Relaxed surfaces of GaZn2Li5N4 (I-4)

Miller indices refer to the conventional cell with roughly a = 4.8 Å, c = 9.7 Å. A slab's termination, or an adsorbate's site, needn't be the most stable one. Unless it was free, the lattice is the bulk crystal's, which may come from another functional.

A (112) slab (4 Ga, 20 Li, 16 N and 8 Zn atoms), relaxed in r2SCAN with the first 24 atoms held:
48
Lattice="5.9117 0 0 0 6.8217 0 0 0 23.855" pbc="T T F"
Li 0.929 1.705 9.816
Li 3.915 3.411 9.837
Li 3.98 0 9.884
Li 1.055 5.116 9.905
N 1.974 0.03 10.472
N 4.959 1.773 10.612
N 1.896 3.38 10.581
N 4.994 5.049 10.562
Zn 0.008 0 11.253
Zn 2.964 1.705 11.253
Ga 0.008 3.411 11.253
Li 2.964 5.116 11.253
Li 1.947 0 12.623
Li 4.873 5.116 12.602
Li 4.998 1.705 12.691
Li 2.012 3.411 12.669
N 3.026 1.638 13.348
N 0.006 3.441 13.257
N 2.991 5.183 13.398
N 5.84 6.791 13.367
Ga 3.951 0 14.039
Li 0.996 1.705 14.039
Zn 3.951 3.411 14.039
Zn 0.996 5.116 14.039
Li 2.984 5.087 6.905
Li 5.792 0.113 7.009
Li 3.097 1.746 6.961
Li 5.84 3.244 7.005
N 1.049 1.648 7.769
N 3.941 3.432 7.762
N 1.02 5.185 7.817
N 3.874 6.797 7.816
Ga 1.991 0.021 8.383
Zn 1.983 3.4 8.353
Zn 4.937 5.095 8.383
Li 4.893 1.711 8.504
Li 2.876 1.742 15.369
Li 5.904 3.482 15.435
Li 3.069 5.087 15.502
Li 5.891 6.706 15.504
N 3.944 0.031 16.089
N 3.859 3.372 16.216
N 1.077 5.059 16.242
N 1.002 1.76 16.34
Zn 2.008 0.005 16.715
Zn 4.904 1.717 16.677
Ga 1.989 3.414 16.9
Li 4.936 5.072 16.993

A (100) slab (5 Ga, 25 Li, 20 N and 10 Zn atoms), relaxed in r2SCAN with the first 16 atoms held:
60
Lattice="4.8237 0 0 0 9.6569 0 0 0 26.1712" pbc="T T F"
N 3.644 8.502 11.811
N 1.137 1.155 11.854
N 3.592 3.674 11.949
N 1.275 5.983 11.906
Zn 2.412 0 13.086
Zn 0 2.414 13.086
Li 2.412 2.374 13.086
Ga 2.412 4.828 13.086
Li 0 4.906 13.086
Li 0 7.243 13.086
Li 2.412 7.283 13.086
Li 0 9.58 13.086
N 1.232 3.674 14.222
N 3.687 1.155 14.317
N 3.549 5.983 14.266
N 1.18 8.502 14.361
Li 2.454 2.435 5.966
N 1.399 1.18 7.032
Zn 0.067 2.419 7.064
N 3.518 3.664 7.126
Li 0.137 4.638 8.179
Li 2.336 9.409 8.24
Li 0.204 0.279 8.299
Zn 2.479 2.13 8.399
Ga 2.706 4.715 8.443
Li 0.013 7.286 8.568
N 1.383 3.78 9.408
N 3.724 5.961 9.422
N 3.662 1.044 9.501
N 1.085 8.503 9.545
Li 0.156 2.373 10.234
Zn 2.426 7.311 10.494
Li 2.349 0.069 10.608
Zn 0.092 4.764 10.727
Ga 4.774 9.641 10.694
Li 2.548 2.381 10.82
Li 2.491 4.827 10.756
Li 0.036 7.193 10.825
Li 4.788 7.193 15.346
Li 2.275 2.381 15.351
Li 2.333 4.827 15.415
Zn 4.732 4.764 15.444
Ga 0.049 9.641 15.477
Li 2.475 0.069 15.563
Zn 2.397 7.311 15.677
Li 4.668 2.373 15.938
N 3.739 8.503 16.626
N 1.161 1.044 16.67
N 1.1 5.961 16.749
N 3.44 3.78 16.763
Li 4.811 7.286 17.603
Ga 2.118 4.715 17.728
Zn 2.345 2.13 17.773
Li 4.62 0.279 17.872
Li 2.488 9.409 17.931
Li 4.686 4.638 17.992
N 1.305 3.664 19.045
N 3.425 1.18 19.139
Zn 4.757 2.419 19.107
Li 2.369 2.435 20.205

A (123) slab (6 Ga, 30 Li, 24 N and 12 Zn atoms), relaxed in r2SCAN with the first 29 atoms held:
72
Lattice="5.9117 0 0 -1.968 10.6051 0 0 0 25.2172" pbc="T T F"
Zn 2.964 0.55 10.614
Li 2.012 5.859 10.636
N 3.954 2.371 10.928
Li 4.873 4.195 11.019
Ga 3.951 9.509 11.062
N 0.968 0.654 11.25
Li 1.947 2.555 11.488
Li 0.996 7.864 11.51
N 2.063 9.715 11.702
Li 4.998 0.928 12.001
Zn 3.951 6.218 11.958
N -1.035 8.11 12.159
Zn 0.996 4.573 12.406
Li 0.044 9.881 12.428
N 1.986 6.394 12.72
Li 2.905 8.218 12.811
Ga 3.951 2.927 12.854
N 4.912 4.676 13.042
Li 0.996 1.282 13.302
Li -0.021 6.578 13.28
N 2.063 3.133 13.494
Li 3.03 4.95 13.793
Zn 1.984 10.241 13.75
N 4.877 1.528 13.951
Li 0.044 3.299 14.22
Zn -0.972 8.596 14.198
N 0.018 10.417 14.512
Li 2.905 1.636 14.603
Ga 1.984 6.95 14.646
Li 1.578 4.173 6.84
Zn 5.105 3.084 7.332
N -0.127 4.873 7.307
N 3.079 3.094 7.633
Ga 1.961 1.623 7.792
Li 3.911 5.03 7.77
Li 2.956 10.369 7.807
N 0.083 1.504 8.128
Zn 0.001 8.793 8.546
N 2.879 0.016 8.562
Li 4.071 1.699 8.868
Ga 0.133 5.405 9.068
Zn 2.98 7.216 9.061
Li 0.86 0.138 9.243
N 3.96 8.95 9.154
N 1.008 7.265 9.416
Li 2.852 3.81 9.61
Li 1.98 9.232 9.66
N 4.012 5.717 9.89
Zn 0.089 2.315 10.084
Li -0.84 7.389 10.218
N 0.937 4.128 10.421
N 2.95 8.699 14.892
Li 5.885 0.06 15.053
Li -0.95 5.198 15.071
N 0.084 7.181 15.425
Li 1.109 9.113 15.426
Zn 1.97 3.66 15.547
N 2.869 5.552 15.734
Zn 4.913 2.088 16.008
Li 3.984 7.094 16.009
N -0.003 3.825 16.23
Ga 1.916 0.473 16.436
Li 0.935 5.499 16.531
N 2.921 2.138 16.658
Li 3.986 4.188 16.906
Li 2.867 9.535 16.861
N 0.072 0.571 17.125
Zn 0.293 8.068 17.119
Li 0.942 2.542 17.452
N 0.897 9.734 17.608
Li 4.031 0.849 17.9
Li -0.835 10.241 18.497

A (213) slab (6 Ga, 30 Li, 24 N and 12 Zn atoms), relaxed in r2SCAN with the first 26 atoms held:
72
Lattice="5.9117 0 0 1.968 10.6051 0 0 0 24.8345" pbc="T T F"
Li 3.915 1.468 10.614
Li 4.932 6.764 10.636
N 6.927 10.288 10.931
Li 1.055 3.095 11.127
Zn 1.976 8.41 11.084
N 1.896 1.243 11.324
Zn 4.932 10.055 11.532
Li 3.98 4.746 11.555
N 4.994 2.858 11.744
Li 6.84 6.41 11.938
Ga 5.919 1.096 11.98
N 1.974 4.621 12.13
Li 2.964 2.741 12.428
Li 3.915 8.05 12.406
N 4.959 6.265 12.723
Zn 5.919 4.387 12.876
Li 6.966 9.678 12.919
N 1.896 7.825 13.116
Li 2.012 0.724 13.347
Zn 2.964 6.032 13.324
N 4.994 9.44 13.536
Li 4.873 2.387 13.73
Ga 5.919 7.678 13.772
N 5.917 0.599 13.922
Li 1.947 4.027 14.198
Li 2.964 9.323 14.22
Li 1.846 9.721 6.906
Li 3.158 0.66 7.396
N 2.878 7.87 7.35
Zn 3.601 6.223 7.682
Li 5.864 1.972 7.778
N 5.89 9.35 7.836
N 1.074 0.305 8.102
Zn 6.963 7.784 8.074
Li 2.955 3.644 8.225
Ga 4.02 9.226 8.168
N 3.966 1.995 8.607
Li 5.86 5.377 8.809
Li 4.921 0.176 8.906
N 1.039 3.696 9.125
Zn 1.99 1.756 9.231
N 3.858 5.277 9.342
Li 3.005 7.279 9.482
Zn 4.995 3.312 9.658
Li 5.833 8.828 9.813
N 6.942 6.848 9.928
Ga 1.966 5.09 10.107
Li 2.932 10.386 10.098
N 3.935 8.625 10.417
N 2.984 2.271 14.444
Zn 3.896 0.471 14.691
Li 4.959 5.534 14.737
N 5.875 3.797 14.952
Li 1.988 7.252 15.122
Zn 1.07 2.03 15.172
Li 4.934 9 15.444
N 3.032 5.45 15.505
Ga 3.957 3.457 15.691
N 5.938 7.177 15.714
Li 5.807 0.07 15.925
Li 6.895 5.344 15.929
Zn 4.008 7.06 16.258
N 2.983 8.784 16.367
Zn 6.906 8.639 16.749
N 5.82 10.293 16.694
N 0.911 1.282 17.126
Ga 3.952 10.371 17.061
Li 5.932 3.078 17.195
N 4.063 3.131 17.543
Li 3.392 4.852 17.565
Li 4.791 1.206 17.688
Li 2.462 2.223 17.815
